Relaxed structures from a DFT study of these cases:
- the reaction [CH2O3S]H* + RuO4 → [CH2O3S]ORuO2(OH)* at a full inhibitor layer of methanesulfonic acid (bound by MeSO3H + NH2* → CH3SO3* + NH3; 3.4 per nm²), less one molecule per cell, on amorphous Si3N4 with 4.3 NH2 and 4.3 NH per nm²
- RuO4 adsorbed on a full inhibitor layer of methanesulfonic acid (bound by MeSO3H + NH2* → CH3SO3* + NH3; 3.4 per nm²), less one molecule per cell, on amorphous Si3N4 with 4.3 NH2 and 4.3 NH per nm²
- the reaction RuO4 → RuO4* (in which the surface's Si-N bond parts) at a full inhibitor layer of methanesulfonic acid (bound by MeSO3H + NH2* → CH3SO3* + NH3; 3.4 per nm²), less one molecule per cell, on amorphous Si3N4 with 4.3 NH2 and 4.3 NH per nm²
- the reaction RuO4 → RuO4* (in which the surface's Si-N bond parts) at a full inhibitor layer of methanesulfonic acid (bound by MeSO3H + NH2* → CH3SO3* + NH3; 3.4 per nm²) on amorphous Si3N4 with 4.3 NH2 and 4.3 NH per nm²
- the reaction [CH2O3S]H* + RuO4 → [CH2O3S]ORuO2(OH)* at a full inhibitor layer of methanesulfonic acid (bound by MeSO3H + NH2* → CH3SO3* + NH3; 3.4 per nm²) on amorphous Si3N4 with 4.3 NH2 and 4.3 NH per nm²
- RuO4 adsorbed on a full inhibitor layer of methanesulfonic acid (bound by MeSO3H + NH2* → CH3SO3* + NH3; 3.4 per nm²) on amorphous Si3N4 with 4.3 NH2 and 4.3 NH per nm²

They can include metastable forms and reference structures, such as a clean host or a free molecule. Learned potentials proposed many of the starting structures, and made any amorphous part.

A slab (C4H32N42O16RuS4Si31), relaxed in r2SCAN+rVV10 with the first 39 atoms held:
130
Lattice="10.7284 0 0 0.5929 10.8538 0 0 0 27.5" pbc="T T F"
H 2.188 4.547 6
H 5.754 2.33 6.18
H 10.494 4.261 6.169
H 3.997 7.335 6.398
H 6.981 8.052 6.417
H 3.483 2.948 6.589
H 6.258 10.457 6.727
H 5.228 4.859 6.786
Si 1.007 4.577 6.898
H 1.956 8.568 7.009
H 10.335 1.802 7.178
N 3.734 6.919 7.282
Si 5.192 1.868 7.478
N 3.711 2.662 7.536
N 8.811 6.255 7.483
H 2.967 10.382 7.474
N 5.474 0.144 7.553
H 8.732 0.884 7.605
H 11.187 8.916 7.608
N 0.959 6.191 7.706
Si 7.428 7.49 7.714
N 8.138 0.096 7.828
Si 4.791 5.75 7.882
Si 2.231 7.385 7.867
N 10.335 8.554 8.019
N 1.193 3.546 8.275
Si 10.277 6.88 8.401
N 3.258 10.443 8.433
Si 10.619 2.415 8.501
N 6.178 6.616 8.522
Si 6.697 0.455 8.707
N 6.376 2.136 8.839
Si 2.889 3.427 8.774
Si 9.291 9.658 8.783
Si 8.696 4.95 8.914
N 7.897 8.588 8.904
N 9.094 3.269 8.985
N 3.942 4.813 9.137
N 2.371 7.853 9.543
Si 2.26 0.796 9.615
N 0.539 1.137 9.558
Si 3.48 9.261 9.639
Si 7.494 3.037 9.829
N 9.805 5.955 9.78
N 7.268 4.743 9.875
N 3.076 2.269 10
N 4.979 8.645 10.036
Si 6.637 8.923 10.039
Si 6.424 6.201 10.214
N 9.644 10.506 10.313
N 7.109 10.534 10.353
Si 3.939 5.085 10.83
N 3.416 10.563 10.808
Si 10.52 0.257 10.891
Si 1.965 7.067 11.105
N 7.041 7.594 11.09
N 5.013 6.288 11.233
N 2.313 5.336 11.295
Si 10.033 5.748 11.441
N 7.761 2.48 11.451
Si 8.433 10.304 11.522
Si 3.663 2.448 11.62
N 4.656 3.791 11.647
Si 4.694 7.936 11.643
N 0.963 9.684 11.619
N 11.108 7.05 11.738
N 10.529 4.114 11.814
N 3.03 7.989 12.139
N 4.746 1.246 12.172
N 10.474 1.365 12.252
Si 9.416 2.785 12.3
Si 1.442 4.231 12.325
Si 4.372 10.693 12.26
Si 10.655 8.56 12.44
N 8.977 8.841 12.371
Si 6.445 1.718 12.456
N 8.691 5.987 12.461
Si 7.951 7.488 12.495
N 2.216 2.699 12.575
H 4.902 4.105 12.583
N 5.265 9.263 12.629
N 7.338 0.343 12.874
Si 2.134 9.346 12.854
Si 1.269 1.377 13.173
H 8.607 5.335 13.238
N 2.925 10.831 13.311
H 5.423 9.105 13.619
H 7.649 0.121 13.809
O 6.26 2.729 13.796
N 9.01 3.287 13.883
O 1.304 4.919 13.883
O 7.077 7.534 13.944
N 0.872 8.767 13.879
O 3.712 5.213 14.276
H 9.77 3.707 14.404
H 8.511 2.653 14.493
H 1.015 8.02 14.55
O 0.847 1.827 14.728
S 2.423 5.334 14.906
O 9.56 0.483 15.202
O 4.387 2.004 15.235
S 5.792 2.293 15.246
H 8.915 9.369 15.243
O 8.914 6.606 15.308
S 7.702 7.368 15.393
O 2.051 6.611 15.451
O 4.324 8.484 15.571
O 6.686 1.267 15.709
H 5.492 4.578 15.663
H 7.201 9.649 15.723
S 10.623 1.209 15.829
H 2.579 3.18 15.796
C 8.08 9.018 15.847
H 1.831 10.161 15.909
H 7.165 4.031 16.011
C 6.106 3.793 16.098
C 2.248 4.141 16.176
O 6.64 6.873 16.221
H 1.206 4.117 16.49
C 0.977 0.081 16.628
O 10.303 2.292 16.71
H 8.368 8.988 16.898
H 1.858 0.622 16.97
H 2.889 4.483 16.988
H 5.839 3.622 17.14
Ru 4.243 8.008 17.191
O 4.276 6.339 17.411
H 1.023 10.51 17.467
O 2.794 8.574 17.835
O 5.482 8.741 18.061

A slab (C4H32N42O16RuS4Si31), relaxed in r2SCAN+rVV10 with the first 39 atoms held:
130
Lattice="10.7284 0 0 0.5929 10.8538 0 0 0 27.5" pbc="T T F"
H 2.188 4.547 6
H 5.754 2.33 6.18
H 10.494 4.261 6.169
H 3.997 7.335 6.398
H 6.981 8.052 6.417
H 3.483 2.948 6.589
H 6.258 10.457 6.727
H 5.228 4.859 6.786
Si 1.007 4.577 6.898
H 1.956 8.568 7.009
H 10.335 1.802 7.178
N 3.734 6.919 7.282
Si 5.192 1.868 7.478
N 3.711 2.662 7.536
N 8.811 6.255 7.483
H 2.967 10.382 7.474
N 5.474 0.144 7.553
H 8.732 0.884 7.605
H 11.187 8.916 7.608
N 0.959 6.191 7.706
Si 7.428 7.49 7.714
N 8.138 0.096 7.828
Si 4.791 5.75 7.882
Si 2.231 7.385 7.867
N 10.335 8.554 8.019
N 1.193 3.546 8.275
Si 10.277 6.88 8.401
N 3.258 10.443 8.433
Si 10.619 2.415 8.501
N 6.178 6.616 8.522
Si 6.697 0.455 8.707
N 6.376 2.136 8.839
Si 2.889 3.427 8.774
Si 9.291 9.658 8.783
Si 8.696 4.95 8.914
N 7.897 8.588 8.904
N 9.094 3.269 8.985
N 3.942 4.813 9.137
N 2.371 7.853 9.543
Si 2.262 0.797 9.616
N 0.54 1.139 9.557
Si 3.482 9.261 9.637
Si 7.494 3.036 9.831
N 9.8 5.957 9.783
N 7.27 4.743 9.88
N 3.076 2.27 10.004
N 4.98 8.638 10.027
Si 6.637 8.921 10.04
Si 6.423 6.2 10.213
N 9.641 10.513 10.31
N 7.106 10.533 10.353
Si 3.94 5.082 10.831
N 3.422 10.563 10.808
Si 10.517 0.265 10.887
Si 1.97 7.063 11.1
N 7.044 7.589 11.087
N 5.014 6.286 11.233
N 2.314 5.333 11.294
Si 10.035 5.752 11.445
N 7.762 2.479 11.454
Si 8.43 10.307 11.519
Si 3.659 2.448 11.627
N 4.656 3.789 11.649
Si 4.696 7.934 11.638
N 0.965 9.69 11.606
N 0.386 7.052 11.726
N 10.531 4.117 11.812
N 3.03 7.989 12.134
N 4.747 1.25 12.182
N 10.47 1.366 12.252
Si 9.418 2.79 12.299
Si 1.442 4.232 12.328
Si 4.376 10.694 12.263
Si 10.657 8.563 12.418
N 8.979 8.841 12.358
Si 6.447 1.716 12.461
N 8.722 6.011 12.501
Si 7.948 7.494 12.498
N 2.21 2.697 12.582
H 4.898 4.106 12.585
N 5.265 9.264 12.611
Si 2.134 9.348 12.84
N 7.324 0.329 12.878
Si 1.264 1.374 13.181
H 8.587 5.33 13.247
N 2.924 10.829 13.308
H 5.519 9.139 13.583
H 7.716 0.155 13.794
O 6.293 2.736 13.799
N 9.02 3.305 13.875
O 1.311 4.927 13.883
O 7.037 7.56 13.917
N 0.87 8.764 13.865
O 3.73 5.175 14.236
H 9.77 3.738 14.398
H 8.487 2.712 14.493
H 1.05 8 14.509
O 0.831 1.782 14.748
S 2.455 5.36 14.879
O 9.494 0.476 15.135
H 9.311 8.799 15.128
O 4.341 2.11 15.165
S 5.754 2.349 15.237
O 2.128 6.663 15.38
S 7.497 7.315 15.416
O 8.363 6.172 15.461
O 5.27 9.97 15.535
H 5.505 4.646 15.626
H 7.813 9.643 15.633
S 10.541 1.189 15.804
O 6.593 1.305 15.763
C 8.435 8.76 15.774
H 2.548 3.229 15.851
H 7.151 4.059 16.031
H 1.744 10.132 15.959
C 6.085 3.847 16.085
C 2.257 4.216 16.195
O 6.292 7.302 16.191
H 1.219 4.242 16.522
C 0.827 0.041 16.665
O 10.205 2.281 16.667
H 8.736 8.675 16.817
H 2.918 4.562 16.99
H 1.665 0.583 17.098
H 5.778 3.681 17.117
Ru 5.088 9.989 17.211
H 0.8 10.455 17.446
O 3.947 0.658 17.684
O 3.934 8.855 17.67
O 6.55 9.682 17.985

A slab (C4H32N42O12S4Si31), relaxed in r2SCAN+rVV10 with the first 39 atoms held:
125
Lattice="10.7284 0 0 0.5929 10.8538 0 0 0 25" pbc="T T F"
H 2.188 4.547 6
H 5.754 2.33 6.18
H 10.494 4.261 6.169
H 3.997 7.335 6.398
H 6.981 8.052 6.418
H 3.483 2.948 6.589
H 6.258 10.457 6.727
H 5.228 4.859 6.786
Si 1.007 4.577 6.898
H 1.956 8.568 7.009
H 10.335 1.802 7.179
N 3.734 6.919 7.282
Si 5.192 1.868 7.478
N 3.711 2.662 7.536
N 8.811 6.255 7.483
H 2.967 10.382 7.474
N 5.474 0.144 7.553
H 8.732 0.884 7.606
H 11.187 8.916 7.608
N 0.959 6.191 7.706
Si 7.428 7.49 7.714
N 8.138 0.096 7.828
Si 4.791 5.75 7.882
Si 2.231 7.385 7.867
N 10.335 8.554 8.019
N 1.193 3.546 8.275
Si 10.277 6.88 8.401
N 3.258 10.443 8.433
Si 10.619 2.415 8.501
N 6.178 6.616 8.522
Si 6.697 0.455 8.707
N 6.376 2.136 8.839
Si 2.889 3.427 8.774
Si 9.291 9.658 8.783
Si 8.696 4.95 8.914
N 7.897 8.588 8.904
N 9.094 3.269 8.985
N 3.942 4.813 9.137
N 2.371 7.853 9.543
Si 2.263 0.799 9.616
N 0.542 1.144 9.561
Si 3.477 9.262 9.638
Si 7.485 3.037 9.839
N 9.801 5.96 9.786
N 7.272 4.745 9.888
N 3.078 2.273 10.009
N 4.974 8.639 10.018
Si 6.628 8.924 10.026
Si 6.417 6.202 10.21
N 7.106 10.532 10.339
N 9.648 10.517 10.3
Si 3.941 5.084 10.832
N 3.414 10.565 10.81
Si 10.518 0.271 10.891
Si 1.973 7.074 11.103
N 7.025 7.596 11.082
N 5.01 6.289 11.231
N 2.317 5.344 11.292
N 7.741 2.482 11.474
Si 10.044 5.762 11.451
Si 8.438 10.29 11.492
Si 3.66 2.458 11.634
Si 4.71 7.941 11.637
N 0.958 9.695 11.61
N 4.657 3.797 11.667
N 0.391 7.062 11.736
N 10.54 4.123 11.816
N 3.038 8.004 12.133
N 4.739 1.256 12.197
N 10.465 1.38 12.255
Si 9.411 2.8 12.3
Si 1.449 4.249 12.332
N 8.969 8.825 12.336
Si 4.36 10.706 12.264
Si 10.648 8.57 12.435
Si 6.454 1.675 12.483
N 8.739 6.021 12.52
Si 7.939 7.485 12.484
N 2.212 2.712 12.591
H 4.873 4.12 12.61
N 5.254 9.287 12.607
N 7.387 0.322 12.849
Si 2.13 9.358 12.842
Si 1.254 1.391 13.181
H 8.52 5.261 13.169
N 2.913 10.847 13.313
H 5.699 9.225 13.51
N 8.977 3.383 13.837
O 6.937 7.522 13.837
H 8.096 10.778 13.769
O 6.285 2.529 13.948
O 1.342 4.981 13.877
N 0.864 8.794 13.87
O 3.774 5.147 14.243
H 8.249 2.971 14.392
H 9.706 3.772 14.419
H 0.999 8.06 14.554
O 0.802 1.827 14.736
S 2.501 5.393 14.864
O 5.785 0.444 15.193
S 5.632 1.877 15.243
O 9.422 0.631 15.277
O 2.244 6.726 15.337
S 7.24 7.079 15.327
O 4.311 2.395 15.408
O 7.143 5.65 15.405
H 4.934 7.403 15.62
O 8.441 7.72 15.766
H 1.613 10.07 15.811
S 10.583 1.236 15.856
H 2.335 3.28 15.862
H 5.894 8.888 15.989
C 5.829 7.805 16.094
C 2.213 4.3 16.204
H 7.685 2.103 16.361
H 6.718 3.627 16.354
C 6.694 2.544 16.473
H 1.205 4.479 16.572
C 1.473 10.847 16.561
O 10.4 2.305 16.796
H 1.824 0.449 16.854
H 2.957 4.54 16.962
H 5.865 7.521 17.145
H 6.265 2.265 17.434
H 0.937 10.453 17.423

A slab (C4H32N42O16RuS4Si31), relaxed in r2SCAN+rVV10 with the first 39 atoms held:
130
Lattice="10.7284 0 0 0.5929 10.8538 0 0 0 27.5" pbc="T T F"
H 2.188 4.547 6
H 5.754 2.33 6.18
H 10.494 4.261 6.169
H 3.997 7.335 6.398
H 6.981 8.052 6.417
H 3.483 2.948 6.589
H 6.258 10.457 6.727
H 5.228 4.859 6.786
Si 1.007 4.577 6.898
H 1.956 8.568 7.009
H 10.335 1.802 7.178
N 3.734 6.919 7.282
Si 5.192 1.868 7.478
N 3.711 2.662 7.536
N 8.811 6.255 7.483
H 2.967 10.382 7.474
N 5.474 0.144 7.553
H 8.732 0.884 7.605
H 11.187 8.916 7.608
N 0.959 6.191 7.706
Si 7.428 7.49 7.714
N 8.138 0.096 7.828
Si 4.791 5.75 7.882
Si 2.231 7.385 7.867
N 10.335 8.554 8.019
N 1.193 3.546 8.275
Si 10.277 6.88 8.401
N 3.258 10.443 8.433
Si 10.619 2.415 8.501
N 6.178 6.616 8.522
Si 6.697 0.455 8.707
N 6.376 2.136 8.839
Si 2.889 3.427 8.774
Si 9.291 9.658 8.783
Si 8.696 4.95 8.914
N 7.897 8.588 8.904
N 9.094 3.269 8.985
N 3.942 4.813 9.137
N 2.371 7.853 9.543
Si 2.264 0.798 9.615
N 0.544 1.146 9.562
Si 3.477 9.262 9.638
Si 7.486 3.037 9.838
N 9.804 5.957 9.786
N 7.271 4.745 9.885
N 3.081 2.271 10.004
N 4.974 8.641 10.023
Si 6.629 8.925 10.03
Si 6.418 6.202 10.212
N 7.108 10.533 10.339
N 9.648 10.523 10.299
Si 3.941 5.082 10.83
N 3.416 10.564 10.809
Si 10.52 0.269 10.891
Si 1.97 7.075 11.105
N 7.019 7.598 11.088
N 5.009 6.287 11.231
N 2.317 5.342 11.291
N 7.744 2.483 11.471
Si 10.039 5.763 11.453
Si 8.439 10.297 11.494
Si 3.665 2.452 11.627
Si 4.709 7.938 11.639
N 0.961 9.689 11.605
N 4.66 3.792 11.657
N 0.39 7.059 11.746
N 10.537 4.125 11.829
N 3.037 7.999 12.137
N 4.745 1.249 12.184
N 10.466 1.376 12.257
Si 9.409 2.794 12.307
Si 1.45 4.237 12.316
N 8.97 8.83 12.326
Si 4.364 10.701 12.263
Si 10.645 8.574 12.436
Si 6.454 1.682 12.48
N 8.724 6.017 12.506
Si 7.939 7.493 12.489
N 2.211 2.706 12.576
H 4.895 4.111 12.595
N 5.259 9.281 12.613
Si 2.13 9.358 12.843
N 7.384 0.329 12.854
Si 1.259 1.387 13.183
H 8.521 5.269 13.174
N 2.917 10.843 13.311
H 5.637 9.192 13.546
N 8.969 3.372 13.846
H 8.117 10.807 13.78
O 6.267 2.562 13.925
O 1.384 4.967 13.888
O 6.984 7.541 13.877
N 0.858 8.811 13.87
O 3.828 5.176 14.206
H 8.264 2.923 14.405
H 9.702 3.744 14.434
H 0.956 8.101 14.581
O 0.815 1.836 14.733
S 2.556 5.392 14.828
O 4.129 2.295 15.123
S 5.514 1.943 15.185
O 5.839 0.542 15.281
O 9.428 0.653 15.284
O 2.286 6.724 15.327
S 7.512 7.155 15.33
O 7.27 5.757 15.531
O 8.847 7.657 15.474
H 2.298 3.268 15.812
S 10.576 1.28 15.862
H 1.634 10.132 15.887
H 5.376 7.778 16.05
H 6.541 9.158 16.081
C 2.291 4.277 16.222
H 6.203 3.899 16.27
C 6.387 8.101 16.294
H 7.359 2.539 16.507
C 6.311 2.835 16.469
C 0.868 0.064 16.619
H 1.302 4.512 16.628
O 10.386 2.388 16.754
H 1.797 0.535 16.933
O 3.34 4.373 17.139
H 2.005 6.677 17.092
H 6.604 7.873 17.336
H 5.801 2.553 17.389
H 0.907 10.531 17.473
O 2.13 6.727 18.063
O 4.89 6.327 18.619
Ru 3.422 5.513 18.652
O 2.777 4.634 19.921

A slab (C4H32N42O16RuS4Si31), relaxed in r2SCAN+rVV10 with the first 39 atoms held:
130
Lattice="10.7284 0 0 0.5929 10.8538 0 0 0 27.5" pbc="T T F"
H 2.188 4.547 6
H 5.754 2.33 6.18
H 10.494 4.261 6.169
H 3.997 7.335 6.398
H 6.981 8.052 6.417
H 3.483 2.948 6.589
H 6.258 10.457 6.727
H 5.228 4.859 6.786
Si 1.007 4.577 6.898
H 1.956 8.568 7.009
H 10.335 1.802 7.178
N 3.734 6.919 7.282
Si 5.192 1.868 7.478
N 3.711 2.662 7.536
N 8.811 6.255 7.483
H 2.967 10.382 7.474
N 5.474 0.144 7.553
H 8.732 0.884 7.605
H 11.187 8.916 7.608
N 0.959 6.191 7.706
Si 7.428 7.49 7.714
N 8.138 0.096 7.828
Si 4.791 5.75 7.882
Si 2.231 7.385 7.867
N 10.335 8.554 8.019
N 1.193 3.546 8.275
Si 10.277 6.88 8.401
N 3.258 10.443 8.433
Si 10.619 2.415 8.501
N 6.178 6.616 8.522
Si 6.697 0.455 8.707
N 6.376 2.136 8.839
Si 2.889 3.427 8.774
Si 9.291 9.658 8.783
Si 8.696 4.95 8.914
N 7.897 8.588 8.904
N 9.094 3.269 8.985
N 3.942 4.813 9.137
N 2.371 7.853 9.543
Si 2.265 0.799 9.616
N 0.545 1.146 9.562
Si 3.478 9.262 9.638
Si 7.487 3.037 9.838
N 9.804 5.958 9.786
N 7.271 4.745 9.885
N 3.082 2.271 10.004
N 4.974 8.64 10.023
Si 6.629 8.924 10.03
Si 6.417 6.202 10.212
N 7.108 10.533 10.339
N 9.648 10.524 10.298
Si 3.94 5.082 10.831
N 3.417 10.565 10.809
Si 10.52 0.27 10.89
Si 1.97 7.075 11.105
N 7.019 7.597 11.088
N 5.008 6.287 11.23
N 2.316 5.342 11.292
N 7.744 2.482 11.47
Si 10.039 5.762 11.453
Si 8.439 10.298 11.494
Si 3.665 2.452 11.628
Si 4.709 7.938 11.64
N 0.962 9.689 11.601
N 4.659 3.793 11.658
N 0.39 7.059 11.746
N 10.535 4.124 11.824
N 3.037 8 12.137
N 4.746 1.249 12.185
N 10.467 1.375 12.258
Si 9.41 2.793 12.306
Si 1.448 4.235 12.314
N 8.97 8.83 12.323
Si 4.365 10.701 12.263
Si 10.646 8.575 12.434
Si 6.455 1.683 12.48
N 8.724 6.017 12.507
Si 7.939 7.493 12.489
N 2.21 2.705 12.575
H 4.894 4.112 12.597
N 5.26 9.281 12.613
Si 2.13 9.359 12.841
N 7.385 0.329 12.854
Si 1.259 1.387 13.184
H 8.519 5.27 13.174
N 2.917 10.843 13.311
H 5.639 9.19 13.545
N 8.974 3.37 13.846
H 8.119 10.807 13.78
O 6.272 2.565 13.923
O 1.37 4.958 13.887
O 6.989 7.543 13.88
N 0.856 8.816 13.867
O 3.809 5.202 14.209
H 8.29 2.902 14.416
H 9.711 3.749 14.425
H 0.954 8.107 14.58
O 0.82 1.837 14.734
S 2.533 5.398 14.83
O 4.136 2.297 15.123
S 5.523 1.949 15.187
O 5.852 0.551 15.29
O 9.426 0.67 15.295
O 2.241 6.722 15.335
S 7.523 7.164 15.333
O 7.293 5.765 15.538
O 8.855 7.677 15.472
H 2.353 3.27 15.829
S 10.584 1.285 15.868
H 1.614 10.121 15.883
H 5.383 7.771 16.054
H 6.535 9.161 16.08
C 2.29 4.282 16.226
H 6.211 3.915 16.253
C 6.392 8.103 16.296
H 7.362 2.554 16.514
C 6.314 2.852 16.465
C 0.87 0.058 16.616
H 1.285 4.473 16.614
O 10.407 2.391 16.765
H 1.809 0.518 16.914
O 3.326 4.448 17.149
H 1.812 6.641 17.102
H 6.61 7.882 17.339
H 5.797 2.585 17.385
H 0.916 10.535 17.478
O 1.911 6.687 18.075
Ru 3.3 5.586 18.665
O 4.689 6.528 18.656
O 2.724 4.638 19.919

A slab (C3H31N43O13RuS3Si31), relaxed in r2SCAN+rVV10 with the first 39 atoms held:
125
Lattice="10.7284 0 0 0.5929 10.8538 0 0 0 25" pbc="T T F"
H 2.188 4.547 6
H 5.754 2.33 6.18
H 10.494 4.261 6.169
H 3.997 7.335 6.398
H 6.981 8.052 6.418
H 3.483 2.948 6.589
H 6.258 10.457 6.727
H 5.228 4.859 6.786
Si 1.007 4.577 6.898
H 1.956 8.568 7.009
H 10.335 1.802 7.179
N 3.734 6.919 7.282
Si 5.192 1.868 7.478
N 3.711 2.662 7.536
N 8.811 6.255 7.483
H 2.967 10.382 7.474
N 5.474 0.144 7.553
H 8.732 0.884 7.606
H 11.187 8.916 7.608
N 0.959 6.191 7.706
Si 7.428 7.49 7.714
N 8.138 0.096 7.828
Si 4.791 5.75 7.882
Si 2.231 7.385 7.867
N 10.335 8.554 8.019
N 1.193 3.546 8.275
Si 10.277 6.88 8.401
N 3.258 10.443 8.433
Si 10.619 2.415 8.501
N 6.178 6.616 8.522
Si 6.697 0.455 8.707
N 6.376 2.136 8.839
Si 2.889 3.427 8.774
Si 9.291 9.658 8.783
Si 8.696 4.95 8.914
N 7.897 8.588 8.904
N 9.094 3.269 8.985
N 3.942 4.813 9.137
N 2.371 7.853 9.543
Si 2.261 0.798 9.612
N 0.54 1.134 9.554
Si 3.483 9.258 9.632
Si 7.496 3.03 9.845
N 9.8 5.96 9.788
N 7.274 4.743 9.889
N 3.07 2.267 10.007
N 4.981 8.637 10.018
Si 6.641 8.921 10.037
Si 6.422 6.197 10.21
N 7.103 10.533 10.344
N 9.643 10.511 10.313
Si 3.93 5.091 10.828
N 3.429 10.563 10.805
Si 10.519 0.264 10.887
Si 1.963 7.074 11.103
N 7.047 7.584 11.082
N 5.012 6.289 11.227
N 2.303 5.345 11.29
N 7.792 2.48 11.463
Si 10.038 5.76 11.454
Si 8.422 10.336 11.517
Si 3.671 2.449 11.627
N 4.649 3.792 11.607
Si 4.697 7.933 11.63
N 0.966 9.694 11.619
N 11.107 7.069 11.737
N 10.531 4.124 11.82
N 3.035 7.998 12.13
N 4.747 1.263 12.237
N 10.49 1.369 12.247
Si 4.393 10.704 12.249
Si 9.424 2.78 12.289
Si 1.445 4.239 12.33
Si 10.647 8.579 12.44
N 8.964 8.857 12.374
H 5.018 4.058 12.517
N 8.75 6.037 12.548
Si 7.94 7.505 12.499
Si 6.465 1.785 12.577
N 2.223 2.709 12.597
N 5.283 9.271 12.586
Si 2.142 9.348 12.845
N 7.381 0.382 12.88
Si 1.267 1.381 13.177
H 8.493 5.288 13.19
N 2.933 10.837 13.293
H 5.594 9.12 13.536
H 8.106 10.832 13.795
N 6.195 2.817 13.892
N 9.026 3.264 13.879
O 1.323 4.927 13.89
O 7.003 7.574 13.905
N 0.883 8.775 13.879
O 3.728 5.398 14.138
H 6.797 3.565 14.203
H 5.334 2.754 14.412
H 9.755 3.74 14.393
H 8.556 2.616 14.498
H 1.063 8.027 14.54
O 0.849 1.766 14.753
S 2.485 5.383 14.859
H 9.566 7.053 15.127
O 7.273 5.501 15.192
O 9.48 0.549 15.281
S 7.225 6.927 15.334
O 4.193 9.338 15.382
O 2.029 6.579 15.507
O 6.781 10.318 15.527
H 2.827 3.173 15.558
H 8.846 8.604 15.695
O 4.026 1.133 15.75
C 8.828 7.518 15.78
S 10.6 1.223 15.869
H 1.752 10.123 15.977
C 2.528 4.094 16.051
Ru 5.212 10.447 16.144
O 6.245 7.51 16.197
H 1.543 3.987 16.502
C 0.882 0.043 16.692
O 10.366 2.34 16.736
H 3.269 4.397 16.789
H 8.994 7.205 16.81
H 1.751 0.559 17.096
H 0.87 10.48 17.495
O 5.171 10.254 17.817

A slab (C3H31N43O13RuS3Si31), relaxed in r2SCAN+rVV10 with the first 39 atoms held:
125
Lattice="10.7284 0 0 0.5929 10.8538 0 0 0 25" pbc="T T F"
H 2.188 4.547 6
H 5.754 2.33 6.18
H 10.494 4.261 6.169
H 3.997 7.335 6.398
H 6.981 8.052 6.418
H 3.483 2.948 6.589
H 6.258 10.457 6.727
H 5.228 4.859 6.786
Si 1.007 4.577 6.898
H 1.956 8.568 7.009
H 10.335 1.802 7.179
N 3.734 6.919 7.282
Si 5.192 1.868 7.478
N 3.711 2.662 7.536
N 8.811 6.255 7.483
H 2.967 10.382 7.474
N 5.474 0.144 7.553
H 8.732 0.884 7.606
H 11.187 8.916 7.608
N 0.959 6.191 7.706
Si 7.428 7.49 7.714
N 8.138 0.096 7.828
Si 4.791 5.75 7.882
Si 2.231 7.385 7.867
N 10.335 8.554 8.019
N 1.193 3.546 8.275
Si 10.277 6.88 8.401
N 3.258 10.443 8.433
Si 10.619 2.415 8.501
N 6.178 6.616 8.522
Si 6.697 0.455 8.707
N 6.376 2.136 8.839
Si 2.889 3.427 8.774
Si 9.291 9.658 8.783
Si 8.696 4.95 8.914
N 7.897 8.588 8.904
N 9.094 3.269 8.985
N 3.942 4.813 9.137
N 2.371 7.853 9.543
Si 2.264 0.797 9.615
N 0.542 1.137 9.553
Si 3.484 9.26 9.636
Si 7.497 3.029 9.843
N 9.8 5.957 9.789
N 7.273 4.742 9.889
N 3.073 2.268 10.006
N 4.98 8.636 10.026
Si 6.639 8.92 10.037
Si 6.419 6.197 10.211
N 7.1 10.532 10.344
N 9.641 10.521 10.309
Si 3.93 5.091 10.827
N 3.429 10.565 10.809
Si 10.522 0.266 10.884
Si 1.961 7.072 11.102
N 7.047 7.583 11.077
N 5.011 6.288 11.233
N 2.304 5.342 11.292
N 7.795 2.476 11.46
Si 10.037 5.757 11.456
Si 8.422 10.344 11.511
Si 3.673 2.448 11.626
N 4.655 3.79 11.603
Si 4.696 7.935 11.641
N 0.962 9.688 11.602
N 11.104 7.066 11.735
N 10.529 4.122 11.833
N 3.03 7.994 12.133
N 4.746 1.264 12.24
N 10.497 1.364 12.25
Si 9.427 2.77 12.296
Si 1.447 4.236 12.335
Si 4.387 10.703 12.262
Si 10.641 8.58 12.428
N 8.957 8.861 12.364
H 5.012 4.081 12.509
Si 7.937 7.506 12.493
Si 6.462 1.786 12.578
N 2.226 2.706 12.595
N 8.75 6.039 12.551
N 5.27 9.27 12.608
Si 2.134 9.351 12.833
N 7.406 0.4 12.88
Si 1.275 1.376 13.182
H 8.482 5.294 13.191
N 2.929 10.827 13.307
H 5.59 9.151 13.562
H 8.072 10.8 13.779
N 6.203 2.784 13.928
N 9.022 3.234 13.892
O 1.338 4.932 13.895
O 6.986 7.574 13.88
N 0.869 8.782 13.866
H 6.822 3.531 14.212
O 3.768 5.236 14.159
H 5.266 2.915 14.277
H 9.751 3.719 14.399
H 8.597 2.553 14.509
H 1.048 8.028 14.521
O 0.858 1.786 14.752
S 2.516 5.373 14.852
O 7.192 5.506 15.181
H 9.486 7.051 15.163
S 7.142 6.933 15.318
O 6.561 10.292 15.263
O 9.533 0.546 15.375
O 2.156 6.649 15.401
O 3.991 1.343 15.614
H 2.655 3.205 15.724
H 8.77 8.595 15.746
C 8.739 7.508 15.812
S 10.694 1.192 15.915
H 1.823 10.074 15.859
C 2.43 4.184 16.138
O 6.135 7.531 16.134
Ru 5.209 0.454 16.383
H 1.434 4.194 16.575
C 1.628 10.834 16.613
O 10.522 2.272 16.839
H 8.884 7.175 16.839
H 1.95 0.473 16.936
H 3.183 4.483 16.867
O 6.337 1.484 17.083
H 1.1 10.407 17.463
O 5.086 10.37 17.583
